Relaxed structures: Im-3m Cr(110) on P4/mmm FeNi(100)

3 cells of Cr(110) on 4 of FeNi(100), with [1-11] along [010]; the film is strained by −2.2% and −2.2% in the plane and +2.4% along its normal. The learned potential PET-MAD placed the film on the substrate, for up to three pairs of terminations. DFT then relaxed up to 6 Å on each side of the interface, with the rest of the substrate held and the rest of the film rigid, and the same atoms of each slab alone.

The interface (Cr36Fe20Ni20), relaxed in r2SCAN+rVV10:
76
Lattice="4.9959 0 0 0 7.0714 0 0 0 38.4" pbc="T T F"
Ni 0 1.768 7.267
Ni 2.498 1.768 7.267
Ni 0 5.303 7.267
Ni 2.498 5.303 7.267
Fe 1.249 0 8.516
Fe 3.747 0 8.516
Fe 1.249 3.536 8.516
Fe 3.747 3.536 8.516
Ni 0 1.768 9.765
Ni 2.498 1.768 9.765
Ni 0 5.303 9.765
Ni 2.498 5.303 9.765
Fe 1.249 0 11.014
Fe 3.747 0 11.014
Fe 1.249 3.536 11.014
Fe 3.747 3.536 11.014
Ni 0 1.768 12.263
Ni 2.498 1.768 12.263
Ni 0 5.303 12.263
Ni 2.498 5.303 12.263
Fe 3.744 0 13.505
Fe 1.25 3.536 13.514
Fe 3.749 3.537 13.501
Fe 1.246 7.068 13.497
Ni 4.991 5.308 14.749
Ni 2.495 1.76 14.764
Ni 4.995 1.761 14.763
Ni 2.494 5.31 14.763
Fe 1.27 0.019 15.995
Fe 3.769 0.014 16.006
Fe 1.232 3.523 15.981
Fe 3.731 3.515 15.952
Ni 0.011 5.302 17.223
Ni 0.025 1.762 17.334
Ni 2.527 1.768 17.34
Ni 2.511 5.311 17.259
Fe 1.427 3.572 18.44
Fe 3.931 3.618 18.353
Fe 1.127 6.988 18.417
Fe 3.625 7.04 18.526
Cr 0.825 2.435 20.439
Cr 0.084 4.91 20.402
Cr 2.579 4.886 20.353
Cr 3.337 2.411 20.496
Cr 1.8 0.126 20.736
Cr 4.299 0.124 20.695
Cr 1.732 3.667 22.58
Cr 4.232 3.665 22.571
Cr 0.074 1.318 22.678
Cr 2.574 1.315 22.669
Cr 0.939 6 22.659
Cr 3.436 5.995 22.665
Cr 1.75 0.122 24.748
Cr 4.248 0.122 24.744
Cr 0.909 2.491 24.733
Cr 3.407 2.491 24.736
Cr 0.088 4.83 24.736
Cr 2.586 4.83 24.735
Cr 0.084 1.302 26.841
Cr 2.582 1.302 26.841
Cr 1.749 3.659 26.841
Cr 4.247 3.659 26.841
Cr 0.916 6.017 26.841
Cr 3.414 6.017 26.841
Cr 1.749 0.124 28.978
Cr 4.247 0.124 28.978
Cr 0.916 2.481 28.978
Cr 3.414 2.481 28.978
Cr 0.084 4.838 28.978
Cr 2.582 4.838 28.978
Cr 0.084 1.302 31.115
Cr 2.582 1.302 31.115
Cr 1.749 3.659 31.115
Cr 4.247 3.659 31.115
Cr 0.916 6.017 31.115
Cr 3.414 6.017 31.115

The strained slab of Im-3m Cr(110) alone (Cr36), relaxed in r2SCAN+rVV10:
36
Lattice="4.9959 0 0 0 7.0714 0 0 0 24" pbc="T T F"
Cr 1.733 0.12 6.728
Cr 4.231 0.12 6.728
Cr 0.9 2.478 6.728
Cr 3.398 2.478 6.728
Cr 0.067 4.835 6.728
Cr 2.565 4.835 6.728
Cr 0.067 1.299 8.844
Cr 2.565 1.299 8.844
Cr 1.732 3.656 8.844
Cr 4.23 3.656 8.844
Cr 0.9 6.013 8.844
Cr 3.398 6.013 8.844
Cr 1.733 0.121 10.954
Cr 4.231 0.121 10.954
Cr 0.9 2.478 10.954
Cr 3.398 2.478 10.954
Cr 0.067 4.835 10.954
Cr 2.565 4.835 10.954
Cr 0.067 1.299 13.069
Cr 2.565 1.299 13.069
Cr 1.733 3.656 13.069
Cr 4.231 3.656 13.069
Cr 0.9 6.013 13.069
Cr 3.398 6.013 13.069
Cr 1.733 0.12 15.206
Cr 4.231 0.12 15.206
Cr 0.9 2.478 15.206
Cr 3.398 2.478 15.206
Cr 0.067 4.835 15.206
Cr 2.565 4.835 15.206
Cr 0.067 1.299 17.343
Cr 2.565 1.299 17.343
Cr 1.733 3.656 17.343
Cr 4.231 3.656 17.343
Cr 0.9 6.013 17.343
Cr 3.398 6.013 17.343

The interface (Cr36Fe20Ni20), relaxed in r2SCAN+rVV10:
76
Lattice="4.9959 0 0 0 7.0714 0 0 0 38.4" pbc="T T F"
Fe 1.249 0 7.253
Fe 3.747 0 7.253
Fe 1.249 3.536 7.253
Fe 3.747 3.536 7.253
Ni 0 1.768 8.502
Ni 2.498 1.768 8.502
Ni 0 5.303 8.502
Ni 2.498 5.303 8.502
Fe 1.249 0 9.751
Fe 3.747 0 9.751
Fe 1.249 3.536 9.751
Fe 3.747 3.536 9.751
Ni 0 1.768 11
Ni 2.498 1.768 11
Ni 0 5.303 11
Ni 2.498 5.303 11
Fe 1.249 0 12.249
Fe 3.747 0 12.249
Fe 1.249 3.536 12.249
Fe 3.747 3.536 12.249
Ni 2.498 1.768 13.515
Ni 4.995 1.766 13.515
Ni 0 5.305 13.508
Ni 2.498 5.304 13.508
Fe 1.251 0.001 14.764
Fe 3.746 0.001 14.769
Fe 1.245 3.535 14.762
Fe 3.746 3.534 14.766
Ni 2.496 1.771 16.025
Ni 4.994 1.759 16.025
Ni 2.498 5.306 16
Ni 4.992 5.305 16
Fe 1.261 3.513 17.34
Fe 1.229 0.022 17.355
Fe 3.719 0.035 17.37
Fe 3.768 3.499 17.354
Ni 2.494 5.301 18.41
Ni 4.978 5.289 18.41
Ni 0.022 1.771 18.529
Ni 2.487 1.778 18.529
Cr 3.025 4.053 20.349
Cr 0.526 4.052 20.372
Cr 2.029 6.557 20.378
Cr 4.527 6.555 20.352
Cr 1.27 1.767 20.61
Cr 3.767 1.767 20.586
Cr 1.275 5.303 22.492
Cr 3.773 5.303 22.491
Cr 0.439 0.584 22.578
Cr 2.941 0.583 22.576
Cr 2.109 2.953 22.577
Cr 4.603 2.953 22.576
Cr 0.439 4.132 24.642
Cr 2.936 4.132 24.642
Cr 2.11 6.475 24.641
Cr 4.608 6.474 24.642
Cr 1.274 1.768 24.657
Cr 3.772 1.768 24.658
Cr 0.442 0.589 26.748
Cr 2.94 0.589 26.748
Cr 2.107 2.946 26.748
Cr 4.605 2.946 26.748
Cr 1.274 5.303 26.748
Cr 3.772 5.303 26.748
Cr 1.274 1.768 28.885
Cr 3.772 1.768 28.885
Cr 0.442 4.125 28.885
Cr 2.94 4.125 28.885
Cr 2.107 6.482 28.885
Cr 4.605 6.482 28.885
Cr 0.442 0.589 31.023
Cr 2.94 0.589 31.023
Cr 2.107 2.946 31.023
Cr 4.605 2.946 31.023
Cr 1.274 5.303 31.023
Cr 3.772 5.303 31.023
